Relaxed structures from a DFT study of the reaction In(CH3)3(g) → In(CH3)2* + CH3* (dissociative adsorption; In(CH3)2 goes to the N atom and CH3 to the Ga atom) at two bonded surface atoms (bare Ga and bare N) on clean GaN(11-20)

They can include metastable forms and reference structures, such as a clean host or a free molecule. Learned potentials proposed many of the starting structures, and made any amorphous part.

A slab (C3Ga40H25InN40), relaxed in r2SCAN+rVV10 with the first 32 atoms held:
109
Lattice="11.0051 0 0 0 10.3482 0 0 0 25" pbc="T T F"
H 3.844 2.071 6
H 9.347 2.071 6
H 1.658 4.658 6
H 7.161 4.658 6
H 3.844 7.245 6
H 9.347 7.245 6
H 1.658 9.832 6
H 7.161 9.832 6
H 1.394 2.281 6.458
H 6.897 2.281 6.458
H 4.109 4.868 6.458
H 9.611 4.868 6.458
H 1.394 7.455 6.458
H 6.897 7.455 6.458
H 4.109 10.042 6.458
H 9.611 10.042 6.458
Ga 0.917 0 7.284
Ga 6.42 0 7.284
N 0.917 1.949 7.284
N 6.42 1.949 7.284
Ga 4.585 2.587 7.284
Ga 10.088 2.587 7.284
N 4.585 4.536 7.284
N 10.088 4.536 7.284
Ga 0.917 5.174 7.284
Ga 6.42 5.174 7.284
N 0.917 7.123 7.284
N 6.42 7.123 7.284
Ga 4.585 7.761 7.284
Ga 10.088 7.761 7.284
N 4.585 9.71 7.284
N 10.088 9.71 7.284
Ga 3.648 0.036 8.87
Ga 9.149 0.028 8.868
N 3.693 1.98 8.902
N 9.187 1.973 8.886
Ga 1.86 2.611 8.873
Ga 7.353 2.611 8.87
N 1.815 4.559 8.895
N 7.319 4.558 8.886
Ga 3.646 5.195 8.873
Ga 9.149 5.201 8.866
N 3.687 7.142 8.89
N 9.189 7.146 8.889
Ga 1.857 7.788 8.87
Ga 7.359 7.79 8.868
N 1.818 9.734 8.891
N 7.318 9.733 8.889
N 6.43 1.975 10.447
Ga 6.401 5.206 10.441
Ga 0.907 0.031 10.459
Ga 6.402 0.029 10.455
N 0.934 1.982 10.46
Ga 4.593 2.604 10.509
Ga 10.098 2.613 10.454
N 4.567 4.563 10.471
N 10.072 4.566 10.451
Ga 0.904 5.201 10.464
N 0.938 7.153 10.459
N 6.434 7.155 10.455
Ga 4.595 7.795 10.453
Ga 10.105 7.792 10.453
N 4.563 9.742 10.458
N 10.074 9.741 10.454
N 9.155 1.969 12.05
N 7.332 4.546 12.037
Ga 3.652 0.042 12.102
Ga 9.149 0.027 12.09
N 3.676 1.983 12.106
Ga 1.857 2.6 12.108
Ga 7.318 2.598 12.097
N 1.826 4.554 12.088
Ga 3.643 5.184 12.083
Ga 9.149 5.193 12.081
N 3.668 7.132 12.067
N 9.173 7.14 12.06
Ga 1.851 7.786 12.102
Ga 7.361 7.787 12.093
N 1.833 9.732 12.075
N 7.337 9.726 12.06
Ga 0.724 0.152 13.438
Ga 6.264 0.173 13.441
Ga 10.237 2.735 13.423
Ga 6.275 5.304 13.399
Ga 4.79 7.91 13.407
Ga 10.267 7.912 13.432
Ga 0.717 5.32 13.458
N 6.421 1.98 13.629
N 10.048 4.547 13.637
N 6.445 7.112 13.649
N 4.601 9.707 13.626
N 10.063 9.72 13.645
N 0.9 1.964 13.65
N 4.585 4.548 13.656
N 0.93 7.136 13.653
Ga 4.616 2.566 13.76
H 3.928 0.936 15.447
H 1.269 4.074 15.426
C 3.77 2.019 15.503
H 2.695 2.174 15.59
In 3.892 4.745 15.705
H 1.358 5.796 15.981
C 1.777 4.794 16.079
H 4.284 2.32 16.427
H 6.436 4.361 16.522
H 6.073 6.095 16.609
C 5.692 5.097 16.833
H 1.599 4.445 17.098
H 5.535 5.008 17.907

A slab (C3Ga40H25InN40), relaxed in r2SCAN+rVV10 with the first 32 atoms held:
109
Lattice="11.0051 0 0 0 10.3482 0 0 0 25" pbc="T T F"
H 3.844 2.071 6
H 9.347 2.071 6
H 1.658 4.658 6
H 7.161 4.658 6
H 3.844 7.245 6
H 9.347 7.245 6
H 1.658 9.832 6
H 7.161 9.832 6
H 1.394 2.281 6.458
H 6.897 2.281 6.458
H 4.109 4.868 6.458
H 9.611 4.868 6.458
H 1.394 7.455 6.458
H 6.897 7.455 6.458
H 4.109 10.042 6.458
H 9.611 10.042 6.458
Ga 0.917 0 7.284
Ga 6.42 0 7.284
N 0.917 1.949 7.284
N 6.42 1.949 7.284
Ga 4.585 2.587 7.284
Ga 10.088 2.587 7.284
N 4.585 4.536 7.284
N 10.088 4.536 7.284
Ga 0.917 5.174 7.284
Ga 6.42 5.174 7.284
N 0.917 7.123 7.284
N 6.42 7.123 7.284
Ga 4.585 7.761 7.284
Ga 10.088 7.761 7.284
N 4.585 9.71 7.284
N 10.088 9.71 7.284
Ga 3.648 0.019 8.87
Ga 9.151 0.024 8.869
N 3.685 1.97 8.885
N 9.19 1.972 8.889
Ga 1.857 2.615 8.868
Ga 7.36 2.613 8.866
N 1.816 4.56 8.896
N 7.317 4.558 8.889
Ga 3.646 5.212 8.872
Ga 9.148 5.204 8.867
N 9.185 7.147 8.889
N 3.694 7.152 8.907
Ga 1.86 7.784 8.875
Ga 7.351 7.789 8.874
N 1.817 9.732 8.888
N 7.321 9.735 8.886
Ga 4.599 2.614 10.443
Ga 6.402 5.216 10.445
N 4.569 9.741 10.449
Ga 0.912 0.023 10.458
Ga 6.404 0.022 10.451
N 0.938 1.978 10.455
N 6.435 1.978 10.451
Ga 10.106 2.616 10.451
N 4.565 4.567 10.475
N 10.069 4.566 10.454
Ga 0.901 5.207 10.463
N 0.93 7.154 10.462
N 6.43 7.157 10.457
Ga 4.589 7.789 10.519
Ga 10.093 7.788 10.46
N 10.078 9.739 10.451
N 7.326 4.545 12.047
N 7.349 9.733 12.049
Ga 9.159 0.017 12.086
N 3.666 1.967 12.051
N 9.178 1.963 12.055
Ga 1.848 2.605 12.093
Ga 7.366 2.602 12.081
N 1.828 4.553 12.088
Ga 3.63 5.234 12.076
Ga 9.146 5.202 12.088
N 9.145 7.145 12.062
N 3.678 7.155 12.122
Ga 1.859 7.775 12.111
Ga 7.307 7.792 12.119
N 1.84 9.726 12.069
Ga 3.675 10.343 12.105
Ga 0.738 0.138 13.433
Ga 6.247 0.132 13.417
Ga 4.792 2.668 13.394
Ga 10.261 2.728 13.434
Ga 6.295 5.359 13.412
Ga 10.244 7.907 13.428
Ga 0.71 5.315 13.455
N 0.928 1.951 13.645
N 6.467 1.96 13.649
N 10.046 4.536 13.64
N 0.902 7.128 13.65
N 6.391 7.15 13.647
N 4.597 9.742 13.632
N 10.071 9.721 13.646
N 4.593 4.522 13.655
Ga 4.603 7.846 13.796
H 1.616 3.614 15.304
C 3.595 7.586 15.544
H 2.625 7.083 15.597
H 3.303 8.642 15.585
In 3.944 5.023 15.699
C 1.907 4.394 16.015
H 1.219 5.243 15.975
H 6.41 5.875 16.408
H 4.188 7.444 16.455
H 6.332 4.11 16.608
C 5.803 5.049 16.782
H 1.812 3.961 17.013
H 5.653 5.175 17.853
